Relaxed surfaces of NiZrB2O6 (R-3)

Miller indices refer to the conventional cell with roughly a = 4.7 Å, c = 15.1 Å. A slab's termination, or an adsorbate's site, needn't be the most stable one. Unless it was free, the lattice is the bulk crystal's, which may come from another functional.

A (01-12) slab (12 B, 6 Ni, 36 O and 6 Zr atoms), relaxed in r2SCAN:
60
Lattice="5.7035 0 0 0.0002 9.4665 0 0 0 27.9035" pbc="T T F"
O 4.708 1.127 8.754
O 4.706 5.861 8.754
B 4.649 4.573 9.13
B 4.651 9.306 9.13
O 0.074 3.759 9.333
O 0.076 8.492 9.334
O 3.459 3.975 9.555
O 3.46 8.709 9.556
Zr 4.606 2.353 10.311
Zr 4.606 7.086 10.311
Ni 1.723 4.709 10.386
Ni 1.724 9.442 10.387
O 2.686 1.686 11.01
O 2.686 6.419 11.01
O 0.034 0.776 11.239
O 0.034 5.51 11.239
B 2.159 2.361 12.097
O 2.206 3.74 12.117
B 2.159 7.094 12.097
O 2.206 8.474 12.117
B 5.153 0.016 12.224
O 5.123 3.377 12.166
B 5.153 4.749 12.224
O 5.123 8.111 12.166
O 4.503 0.693 13.238
O 1.67 1.684 13.189
O 4.502 5.426 13.237
O 1.67 6.417 13.189
Zr 2.663 0 13.952
Ni 5.515 2.366 13.952
Zr 2.664 4.733 13.952
Ni 5.515 7.1 13.952
O 3.657 3.049 14.715
O 0.824 4.04 14.666
O 3.657 7.782 14.715
O 0.825 8.773 14.666
O 0.204 1.356 15.738
B 0.174 4.717 15.68
O 0.205 6.089 15.738
B 0.175 9.45 15.68
O 3.121 0.992 15.787
B 3.168 2.372 15.807
O 3.121 5.726 15.786
B 3.168 7.106 15.807
O 5.293 3.956 16.665
O 5.293 8.69 16.665
O 2.641 3.047 16.893
O 2.642 7.781 16.893
Ni 3.604 0.024 17.517
Ni 3.603 4.757 17.517
Zr 0.721 2.38 17.593
Zr 0.721 7.113 17.592
O 1.868 0.758 18.348
O 1.867 5.49 18.348
O 5.253 0.974 18.57
O 5.251 5.708 18.57
B 0.678 0.16 18.773
B 0.676 4.893 18.773
O 0.619 3.606 19.15
O 0.621 8.339 19.149

A (01-12) slab with H added as an adsorbate (12 B, 1 H, 6 Ni, 36 O and 6 Zr atoms, net moment 0.2 μB), relaxed in r2SCAN with the first 48 atoms held:
61
Lattice="5.7035 0 0 0.0002 9.4665 0 0 0 27.9035" pbc="T T F"
O 4.708 1.127 7.504
O 4.706 5.861 7.504
B 4.649 4.573 7.88
B 4.651 9.306 7.88
O 0.074 3.759 8.083
O 0.076 8.492 8.084
O 3.459 3.975 8.305
O 3.46 8.709 8.306
Zr 4.606 2.353 9.061
Ni 1.723 4.709 9.136
Zr 4.606 7.086 9.061
Ni 1.724 9.442 9.137
O 2.686 1.686 9.76
O 2.686 6.419 9.76
O 0.034 0.776 9.989
O 0.034 5.51 9.989
B 2.159 2.361 10.847
B 2.159 7.094 10.847
O 5.123 3.377 10.916
O 2.206 3.74 10.867
O 5.123 8.111 10.916
O 2.206 8.474 10.867
B 5.153 0.016 10.974
B 5.153 4.749 10.974
O 1.67 1.684 11.939
O 1.67 6.417 11.939
O 4.503 0.693 11.988
O 4.502 5.426 11.987
Zr 2.663 0 12.702
Ni 5.515 2.366 12.702
Zr 2.664 4.733 12.702
Ni 5.515 7.1 12.702
O 0.824 4.04 13.416
O 0.825 8.773 13.416
O 3.657 3.049 13.465
O 3.657 7.782 13.465
B 0.174 4.717 14.43
B 0.175 9.45 14.43
O 3.121 0.992 14.537
O 0.204 1.356 14.488
O 3.121 5.726 14.536
O 0.205 6.089 14.488
B 3.168 2.372 14.557
B 3.168 7.106 14.557
O 5.293 3.956 15.415
O 5.293 8.69 15.415
O 2.641 3.047 15.643
O 2.642 7.781 15.643
Zr 0.754 2.365 16.187
Ni 3.637 0.037 16.331
Ni 3.608 4.75 16.322
Zr 0.742 7.149 16.307
O 1.928 0.853 17.141
O 1.798 5.421 17.131
O 5.338 1.072 17.359
O 5.204 5.765 17.397
B 0.753 0.232 17.547
B 0.597 4.983 17.582
O 0.688 8.395 17.87
O 0.527 3.656 18.082
H 5.397 3.439 18.519

A (01-12) slab with H added as an adsorbate (12 B, 1 H, 6 Ni, 36 O and 6 Zr atoms, net moment 0.1 μB), relaxed in r2SCAN with the first 48 atoms held:
61
Lattice="5.7035 0 0 0.0002 9.4665 0 0 0 27.9035" pbc="T T F"
O 4.708 1.127 7.504
O 4.706 5.861 7.504
B 4.649 4.573 7.88
B 4.651 9.306 7.88
O 0.074 3.759 8.083
O 0.076 8.492 8.084
O 3.459 3.975 8.305
O 3.46 8.709 8.306
Zr 4.606 2.353 9.061
Ni 1.723 4.709 9.136
Zr 4.606 7.086 9.061
Ni 1.724 9.442 9.137
O 2.686 1.686 9.76
O 2.686 6.419 9.76
O 0.034 0.776 9.989
O 0.034 5.51 9.989
B 2.159 2.361 10.847
B 2.159 7.094 10.847
O 5.123 3.377 10.916
O 2.206 3.74 10.867
O 5.123 8.111 10.916
O 2.206 8.474 10.867
B 5.153 0.016 10.974
B 5.153 4.749 10.974
O 1.67 1.684 11.939
O 1.67 6.417 11.939
O 4.503 0.693 11.988
O 4.502 5.426 11.987
Zr 2.663 0 12.702
Ni 5.515 2.366 12.702
Zr 2.664 4.733 12.702
Ni 5.515 7.1 12.702
O 0.824 4.04 13.416
O 0.825 8.773 13.416
O 3.657 3.049 13.465
O 3.657 7.782 13.465
B 0.174 4.717 14.43
B 0.175 9.45 14.43
O 3.121 0.992 14.537
O 0.204 1.356 14.488
O 3.121 5.726 14.536
O 0.205 6.089 14.488
B 3.168 2.372 14.557
B 3.168 7.106 14.557
O 5.293 3.956 15.415
O 5.293 8.69 15.415
O 2.641 3.047 15.643
O 2.642 7.781 15.643
Zr 0.809 7.181 16.223
Ni 3.646 0.06 16.347
Zr 0.734 2.35 16.316
Ni 3.582 4.697 16.267
O 1.864 0.738 17.145
O 1.856 5.513 17.108
O 5.274 0.975 17.375
O 5.256 5.704 17.515
B 0.677 0.142 17.554
B 0.79 4.844 17.602
O 0.597 8.287 17.878
O 0.69 3.582 17.953
H 4.987 6.113 18.348

A (01-12) slab with H added as an adsorbate (12 B, 1 H, 6 Ni, 36 O and 6 Zr atoms, net moment 1 μB), relaxed in r2SCAN with the first 48 atoms held:
61
Lattice="5.7035 0 0 0.0002 9.4665 0 0 0 27.9035" pbc="T T F"
O 4.708 1.127 7.504
O 4.706 5.861 7.504
B 4.649 4.573 7.88
B 4.651 9.306 7.88
O 0.074 3.759 8.083
O 0.076 8.492 8.084
O 3.459 3.975 8.305
O 3.46 8.709 8.306
Zr 4.606 2.353 9.061
Ni 1.723 4.709 9.136
Zr 4.606 7.086 9.061
Ni 1.724 9.442 9.137
O 2.686 1.686 9.76
O 2.686 6.419 9.76
O 0.034 0.776 9.989
O 0.034 5.51 9.989
B 2.159 2.361 10.847
B 2.159 7.094 10.847
O 5.123 3.377 10.916
O 2.206 3.74 10.867
O 5.123 8.111 10.916
O 2.206 8.474 10.867
B 5.153 0.016 10.974
B 5.153 4.749 10.974
O 1.67 1.684 11.939
O 1.67 6.417 11.939
O 4.503 0.693 11.988
O 4.502 5.426 11.987
Zr 2.663 0 12.702
Ni 5.515 2.366 12.702
Zr 2.664 4.733 12.702
Ni 5.515 7.1 12.702
O 0.824 4.04 13.416
O 0.825 8.773 13.416
O 3.657 3.049 13.465
O 3.657 7.782 13.465
B 0.174 4.717 14.43
B 0.175 9.45 14.43
O 3.121 0.992 14.537
O 0.204 1.356 14.488
O 3.121 5.726 14.536
O 0.205 6.089 14.488
B 3.168 2.372 14.557
B 3.168 7.106 14.557
O 5.293 3.956 15.415
O 5.293 8.69 15.415
O 2.641 3.047 15.643
O 2.642 7.781 15.643
Zr 0.74 2.39 16.332
Ni 3.605 4.759 16.267
Zr 0.72 7.116 16.35
Ni 3.612 9.44 16.305
O 1.965 0.766 17.077
O 1.874 5.493 17.093
O 5.26 5.712 17.329
O 5.373 0.981 17.355
B 0.791 0.161 17.538
B 0.688 4.895 17.526
H 3.838 8.698 17.493
O 0.628 3.608 17.898
O 0.739 8.341 17.909

A (01-12) slab (12 B, 6 Ni, 36 O and 6 Zr atoms), relaxed in HSE06+D4 with the first 48 atoms held:
60
Lattice="5.7035 0 0 0.0002 9.4665 0 0 0 27.9035" pbc="T T F"
O 4.708 1.127 7.504
O 4.706 5.861 7.504
B 4.649 4.573 7.88
B 4.651 9.306 7.88
O 0.074 3.759 8.083
O 0.076 8.492 8.084
O 3.459 3.975 8.305
O 3.46 8.709 8.306
Zr 4.606 2.353 9.061
Ni 1.723 4.709 9.136
Zr 4.606 7.086 9.061
Ni 1.724 9.442 9.137
O 2.686 1.686 9.76
O 2.686 6.419 9.76
O 0.034 0.776 9.989
O 0.034 5.51 9.989
B 2.159 2.361 10.847
B 2.159 7.094 10.847
O 5.123 3.377 10.916
O 2.206 3.74 10.867
O 5.123 8.111 10.916
O 2.206 8.474 10.867
B 5.153 0.016 10.974
B 5.153 4.749 10.974
O 1.67 1.684 11.939
O 1.67 6.417 11.939
O 4.503 0.693 11.988
O 4.502 5.426 11.987
Zr 2.663 0 12.702
Ni 5.515 2.366 12.702
Zr 2.664 4.733 12.702
Ni 5.515 7.1 12.702
O 0.824 4.04 13.416
O 0.825 8.773 13.416
O 3.657 3.049 13.465
O 3.657 7.782 13.465
B 0.174 4.717 14.43
B 0.175 9.45 14.43
O 3.121 0.992 14.537
O 0.204 1.356 14.488
O 3.121 5.726 14.536
O 0.205 6.089 14.488
B 3.168 2.372 14.557
B 3.168 7.106 14.557
O 5.293 3.956 15.415
O 5.293 8.69 15.415
O 2.641 3.047 15.643
O 2.642 7.781 15.643
Ni 3.602 0.027 16.261
Zr 0.726 2.383 16.327
Ni 3.602 4.761 16.261
Zr 0.726 7.116 16.327
O 1.862 0.766 17.081
O 1.862 5.499 17.081
O 5.257 0.985 17.298
O 5.257 5.719 17.298
B 0.675 0.168 17.499
B 0.674 4.902 17.499
O 0.619 3.614 17.867
O 0.62 8.347 17.867

A (01-12) slab with H added as an adsorbate (12 B, 1 H, 6 Ni, 36 O and 6 Zr atoms, net moment 1 μB), relaxed in HSE06+D4 with the first 48 atoms held:
61
Lattice="5.7035 0 0 0.0002 9.4665 0 0 0 27.9035" pbc="T T F"
O 4.708 1.127 7.504
O 4.706 5.861 7.504
B 4.649 4.573 7.88
B 4.651 9.306 7.88
O 0.074 3.759 8.083
O 0.076 8.492 8.084
O 3.459 3.975 8.305
O 3.46 8.709 8.306
Zr 4.606 2.353 9.061
Ni 1.723 4.709 9.136
Zr 4.606 7.086 9.061
Ni 1.724 9.442 9.137
O 2.686 1.686 9.76
O 2.686 6.419 9.76
O 0.034 0.776 9.989
O 0.034 5.51 9.989
B 2.159 2.361 10.847
B 2.159 7.094 10.847
O 5.123 3.377 10.916
O 2.206 3.74 10.867
O 5.123 8.111 10.916
O 2.206 8.474 10.867
B 5.153 0.016 10.974
B 5.153 4.749 10.974
O 1.67 1.684 11.939
O 1.67 6.417 11.939
O 4.503 0.693 11.988
O 4.502 5.426 11.987
Zr 2.663 0 12.702
Ni 5.515 2.366 12.702
Zr 2.664 4.733 12.702
Ni 5.515 7.1 12.702
O 0.824 4.04 13.416
O 0.825 8.773 13.416
O 3.657 3.049 13.465
O 3.657 7.782 13.465
B 0.174 4.717 14.43
B 0.175 9.45 14.43
O 3.121 0.992 14.537
O 0.204 1.356 14.488
O 3.121 5.726 14.536
O 0.205 6.089 14.488
B 3.168 2.372 14.557
B 3.168 7.106 14.557
O 5.293 3.956 15.415
O 5.293 8.69 15.415
O 2.641 3.047 15.643
O 2.642 7.781 15.643
Ni 3.6 0.028 16.241
Zr 0.757 2.417 16.175
Zr 0.743 7.092 16.311
Ni 3.653 4.694 16.486
O 1.91 0.833 17.057
O 1.802 5.444 17.185
O 5.325 1.075 17.28
O 5.231 5.791 17.437
B 0.729 0.228 17.461
B 0.61 4.997 17.627
O 0.666 8.401 17.809
O 0.498 3.659 18.077
H 5.306 3.479 18.402
